Relaxed structures: P4132 Mo3Al2C(100) on Im-3m Mo(100)

1 cell of Mo3Al2C(100) on 5 of Mo(100), with [001] along [02-1]; the film is strained by +2.8% and +2.8% in the plane and −2.6% along its normal. The learned potential PET-MAD placed the film on the substrate, for up to three pairs of terminations. DFT then relaxed up to 6 Å on each side of the interface, with the rest of the substrate held and the rest of the film rigid, and the same atoms of each slab alone.

The interface (14 Al, 7 C and 61 Mo atoms), relaxed in r2SCAN+rVV10:
82
Lattice="3.1488 6.2976 0 -6.2976 3.1488 0 0 0 36" pbc="T T F"
Mo -1.565 1.579 6.506
Mo -4.713 4.728 6.506
Mo -1.565 4.728 6.506
Mo 1.584 4.728 6.506
Mo -1.565 7.877 6.506
Mo -6.295 3.149 7.859
Mo -3.146 3.149 7.859
Mo 0.003 3.149 7.859
Mo -3.146 6.298 7.859
Mo 0.003 6.298 7.859
Mo -1.572 1.576 9.519
Mo -4.721 4.724 9.519
Mo -1.572 4.724 9.519
Mo 1.577 4.724 9.519
Mo -1.572 7.873 9.519
Mo 0 0 11.052
Mo -3.149 3.149 11.052
Mo 0 3.149 11.052
Mo -3.149 6.298 11.052
Mo 0 6.298 11.052
Mo -1.573 1.571 12.657
Mo -4.717 4.725 12.668
Mo -1.572 4.722 12.663
Mo 1.582 4.718 12.661
Mo -1.574 7.876 12.657
Mo -6.296 3.149 14.186
Mo -0.008 3.14 14.21
Mo -3.155 3.158 14.181
Mo -3.151 6.294 14.177
Mo 0.005 6.305 14.167
Mo -1.574 1.572 15.766
Mo -4.721 4.737 15.832
Mo -1.58 4.738 15.765
Mo 1.595 4.705 15.771
Mo -1.592 7.882 15.797
Mo -0.003 6.3 17.186
Mo -3.104 3.181 17.339
Mo -3.116 6.245 17.338
Mo 3.117 6.299 17.302
Mo -0.126 3.177 17.376
Mo 1.69 4.632 18.835
Al -1.547 7.901 18.815
C -1.568 3.336 18.893
Al -4.909 4.778 18.874
Mo -1.766 1.27 18.982
Mo -0.838 5.201 19.444
Mo -3.134 3.443 20.315
C 1.052 5.992 20.294
Al -3.107 6.334 20.452
Mo -3.039 9.352 20.623
Al -0.504 2.721 20.9
Mo -0.373 7.232 21.3
C -4.441 2.794 21.867
Mo 1.138 4.681 21.893
Al -1.69 4.849 22.103
Mo -4.685 4.88 22.277
Mo -2.517 7.686 22.938
Al -1.097 0.819 22.971
Mo -3.088 2.774 23.513
C -4.366 6.656 23.48
Al -0.253 6.164 23.825
Mo -0.189 3.229 23.974
Mo -2.968 5.428 24.54
Al -5.402 3.718 24.707
Mo 1.916 4.869 25.106
C -1.925 3.557 25.152
Al -1.494 7.686 25.461
Mo -1.752 1.417 25.649
Mo -0.735 5.042 26.215
Al 0.875 2.492 26.396
Mo -3.356 3.585 26.712
C 1.199 6.081 26.907
Al -3.035 6.387 27.112
Mo -2.925 9.227 27.227
Mo -0.353 7.353 27.892
Al -1.031 2.666 28.227
Mo 1.086 4.522 28.169
C -4.305 2.854 28.584
Mo -4.652 4.809 28.816
Al -1.684 5.194 28.951
Mo -2.739 7.875 29.305
Al 1.824 6.722 29.535

The strained slab of P4132 Mo3Al2C(100) alone (14 Al, 7 C and 21 Mo atoms), relaxed in r2SCAN+rVV10:
42
Lattice="3.1488 6.2976 0 -6.2976 3.1488 0 0 0 24" pbc="T T F"
Mo 1.933 4.733 6.602
Al -1.584 7.927 6.756
Mo -2.059 1.339 6.922
C -1.427 3.21 7.075
Al 0.694 2.466 7.184
Mo -0.682 5.005 7.448
C 1.147 5.884 8.012
Mo -3.27 3.605 8.099
Al -3.139 6.348 8.247
Mo -0.011 0.095 8.455
Mo -0.146 7.191 9.139
Al -0.95 2.671 9.217
C -4.472 2.745 9.54
Mo 1.121 4.62 9.703
Al -1.774 5 9.952
Mo -4.787 4.881 10.102
Mo -2.499 7.744 10.722
Al -1.094 0.705 10.916
Mo -3.05 2.802 11.243
C -4.348 6.658 11.295
Al -0.263 6.173 11.659
Mo -0.2 3.238 11.808
Mo -2.979 5.438 12.375
Al -5.413 3.728 12.541
Mo 1.905 4.878 12.941
C -1.936 3.567 12.987
Al -1.505 7.696 13.296
Mo -1.763 1.426 13.484
Mo -0.746 5.052 14.05
Al 0.864 2.502 14.231
Mo -3.367 3.594 14.547
C 1.188 6.091 14.741
Al -3.046 6.397 14.947
Mo -2.936 9.237 15.061
Mo -0.363 7.363 15.727
Mo 1.075 4.531 16.004
Al -1.042 2.675 16.061
C -4.316 2.864 16.419
Mo -4.663 4.819 16.651
Al -1.695 5.204 16.785
Mo -2.75 7.885 17.139
Al 1.814 6.732 17.369

The interface (14 Al, 7 C and 61 Mo atoms), relaxed in r2SCAN+rVV10:
82
Lattice="3.1488 6.2976 0 -6.2976 3.1488 0 0 0 35.84" pbc="T T F"
Mo -1.565 1.579 6.509
Mo -4.713 4.728 6.509
Mo -1.565 4.728 6.509
Mo 1.584 4.728 6.509
Mo -1.565 7.877 6.509
Mo -6.295 3.149 7.862
Mo -3.146 3.149 7.862
Mo 0.003 3.149 7.862
Mo -3.146 6.298 7.862
Mo 0.003 6.298 7.862
Mo -1.572 1.576 9.522
Mo -4.721 4.724 9.522
Mo -1.572 4.724 9.522
Mo 1.577 4.724 9.522
Mo -1.572 7.873 9.522
Mo 0 0 11.055
Mo -3.149 3.149 11.055
Mo 0 3.149 11.055
Mo -3.149 6.298 11.055
Mo 0 6.298 11.055
Mo -1.575 1.573 12.66
Mo -4.724 4.727 12.665
Mo -1.578 4.727 12.667
Mo 1.572 4.72 12.666
Mo -1.573 7.873 12.663
Mo 0.005 3.142 14.198
Mo -3.142 3.152 14.2
Mo -3.144 6.294 14.214
Mo 0.006 6.301 14.161
Mo -3.143 9.443 14.167
Mo -1.568 1.576 15.789
Mo -4.733 4.727 15.767
Mo -1.589 4.716 15.791
Mo 1.556 4.696 15.806
Mo -1.551 7.879 15.802
Mo 3.117 6.245 17.216
Mo 0.004 6.301 17.237
Mo -0.076 3.139 17.32
Mo -3.092 3.186 17.349
Mo -3.11 6.241 17.411
Mo -5.015 4.65 18.752
Al 1.599 4.672 18.848
Al -1.665 8.012 18.923
C -2.916 4.799 18.968
Mo -1.662 1.191 19.07
Mo -1.027 5.507 19.53
Al -0.141 3.096 20.322
Mo -2.988 3.183 20.281
C 0.065 7.283 20.561
Mo -3.588 6.016 20.765
Al -5.894 3.649 20.959
Mo 1.055 5.451 21.349
Mo -1.51 7.452 21.842
Al -1.499 4.582 22.033
Mo -1.871 1.741 22.368
C -3.697 7.383 22.35
Al -3.902 3.873 22.706
Mo 0.74 3.113 22.921
Mo 2.979 5.974 23.493
Al -0.067 5.895 23.706
Mo -2.9 6.228 24.049
C -0.527 1.766 24.057
Al -0.797 8.221 24.43
Mo -1.552 3.652 24.567
Mo -4.986 4.572 25.136
Al 1.224 4.402 25.329
Mo -1.606 0.974 25.673
C -2.786 4.795 25.774
Al -2.774 8.346 26.079
Mo -1.027 6.081 26.262
Mo -3.297 2.942 26.813
Al -0.295 3.215 26.957
Mo -3.733 5.898 27.221
C 0.116 7.078 27.651
Al -5.866 3.976 27.808
Mo 1.387 5.367 27.896
Mo -1.908 7.687 28.455
Mo -1.882 2.036 28.673
Al -1.267 4.833 28.845
C -3.751 7.139 29.048
Mo 0.871 3.043 29.367
Al -3.802 3.895 29.363

The strained slab of P4132 Mo3Al2C(100) alone (14 Al, 7 C and 21 Mo atoms), relaxed in r2SCAN+rVV10:
42
Lattice="3.1488 6.2976 0 -6.2976 3.1488 0 0 0 24" pbc="T T F"
Al 1.246 4.501 6.554
Mo -4.927 4.758 6.678
C -3.016 4.956 7.027
Al -2.504 8.401 7.226
Mo -1.412 0.837 7.339
Mo -1.187 5.658 7.602
Mo -3.077 3.082 8.123
Al -0.283 3.143 8.175
C 0.087 7.256 8.505
Mo -3.717 5.966 8.791
Al -5.752 3.963 9.063
Mo 1.217 5.399 9.194
Mo -1.521 7.575 9.768
Al -1.494 4.591 9.951
Mo -1.841 1.729 10.34
C -3.667 7.388 10.35
Al -3.8 3.853 10.685
Mo 0.73 3.138 10.856
Mo -3.282 9.133 11.466
Al -0.016 5.907 11.623
C -0.499 1.773 12.008
Mo -2.871 6.234 12
Al -0.769 8.228 12.381
Mo -1.523 3.659 12.518
Mo -4.958 4.579 13.087
Al 1.253 4.409 13.28
Mo -1.577 0.981 13.624
C -2.758 4.802 13.725
Al -2.746 8.353 14.03
Mo -0.998 6.088 14.213
Mo -3.269 2.949 14.764
Al -0.267 3.222 14.908
Mo -3.705 5.904 15.172
C 0.145 7.085 15.602
Al -5.838 3.983 15.759
Mo 1.416 5.374 15.847
Mo -1.88 7.694 16.406
Mo -1.853 2.043 16.624
Al -1.238 4.84 16.796
C -3.723 7.145 16.999
Mo 0.9 3.05 17.318
Al -3.773 3.902 17.314

The interface (14 Al, 7 C and 61 Mo atoms), relaxed in r2SCAN+rVV10:
82
Lattice="3.1488 6.2976 0 -6.2976 3.1488 0 0 0 36" pbc="T T F"
Mo -1.565 1.579 6.573
Mo -4.713 4.728 6.573
Mo -1.565 4.728 6.573
Mo 1.584 4.728 6.573
Mo -1.565 7.877 6.573
Mo -6.295 3.149 7.926
Mo -3.146 3.149 7.926
Mo 0.003 3.149 7.926
Mo -3.146 6.298 7.926
Mo 0.003 6.298 7.926
Mo -1.572 1.576 9.586
Mo -4.721 4.724 9.586
Mo -1.572 4.724 9.586
Mo 1.577 4.724 9.586
Mo -1.572 7.873 9.586
Mo 0 0 11.119
Mo -3.149 3.149 11.119
Mo 0 3.149 11.119
Mo -3.149 6.298 11.119
Mo 0 6.298 11.119
Mo -1.576 1.575 12.711
Mo -4.73 4.733 12.737
Mo -1.574 4.725 12.734
Mo 1.587 4.721 12.736
Mo -1.573 7.869 12.728
Mo -3.152 3.14 14.23
Mo -0.001 3.152 14.241
Mo -0.009 6.293 14.242
Mo -3.155 6.305 14.255
Mo 3.14 6.301 14.26
Mo -1.567 1.576 15.797
Mo -1.556 4.721 15.869
Mo 1.589 4.704 15.911
Mo -4.718 4.761 15.879
Mo -1.596 7.849 15.852
Mo -3.222 3.074 17.236
Mo -0.016 6.331 17.331
Mo -6.239 3.25 17.406
Mo -0.083 3.164 17.378
Mo -3 6.241 17.455
Al 1.581 4.726 18.729
Mo -1.611 1.43 18.847
Mo -1.533 8.478 19.221
Al -2.119 4.117 19.258
C -5.887 3.928 19.648
Mo -0.416 6.034 20.058
Al -3.278 6.242 20.205
Mo 0.075 2.855 20.392
Mo 2.281 6.078 21.028
Al -2.639 2.107 21.146
Mo -4.666 4.047 21.516
C 0.489 4.818 21.474
Al -1.796 7.534 21.88
Mo -1.677 4.532 22.015
Mo 1.805 3.644 22.626
Al -0.65 1.905 22.805
C -3.521 4.906 23.124
Mo 0.424 6.204 23.194
Al -3.008 9.035 23.557
Mo -3.165 2.841 23.705
Mo -2.28 6.262 24.315
Al -0.567 3.871 24.462
C -0.403 7.337 24.825
Mo -4.837 4.921 24.851
Al 1.769 4.634 25.216
Mo -1.419 1.247 25.335
Mo -1.819 8.491 25.952
Al -2.523 3.909 26.103
Mo -0.421 5.926 26.394
C 0.345 0.929 26.494
Al -3.249 6.277 26.916
Mo 0.066 3.042 26.958
Mo 2.252 5.964 27.715
Al -2.675 2.052 27.873
Mo -4.556 4.136 28.014
C 0.369 4.896 28.02
Mo -1.645 4.539 28.6
Al -1.95 7.504 28.799
C -3.261 5.622 29.016
Mo 1.396 3.597 29.208
Mo 0.462 6.327 29.445
Al -0.567 1.842 29.473

The strained slab of P4132 Mo3Al2C(100) alone (14 Al, 7 C and 21 Mo atoms), relaxed in r2SCAN+rVV10:
42
Lattice="3.1488 6.2976 0 -6.2976 3.1488 0 0 0 24" pbc="T T F"
Al 1.338 4.646 6.523
Mo -1.574 0.959 6.845
Al -2.25 3.795 7.201
Mo -1.671 8.604 7.334
C -5.83 4.074 7.525
Al -3.281 6.26 7.897
Mo -0.443 6.055 7.957
Mo 0.088 2.864 8.287
Mo 2.323 6.105 8.899
Al -2.612 2.012 9.062
Mo -4.544 4.044 9.329
C 0.518 4.843 9.272
Al -1.838 7.481 9.765
Mo -1.646 4.451 9.923
Mo 1.744 3.636 10.475
Al -0.633 1.894 10.71
C -3.497 4.923 10.992
Mo 0.393 6.208 11.055
Al -2.999 9.019 11.461
Mo -3.163 2.82 11.591
Mo -2.268 6.25 12.206
Al -0.555 3.858 12.353
Mo -4.825 4.909 12.742
C -0.391 7.324 12.716
Al 1.781 4.622 13.106
Mo -1.407 1.234 13.226
Mo -1.808 8.479 13.843
Al -2.512 3.897 13.994
Mo -0.409 5.914 14.285
C 0.357 0.916 14.385
Mo 0.078 3.029 14.849
Al -3.238 6.264 14.806
Mo 2.263 5.951 15.606
Al -2.664 2.04 15.764
Mo -4.544 4.124 15.905
C 0.381 4.883 15.911
Mo -1.633 4.527 16.491
Al -1.939 7.492 16.69
C -3.25 5.61 16.907
Mo 1.408 3.585 17.099
Mo 0.473 6.314 17.336
Al -0.555 1.83 17.364
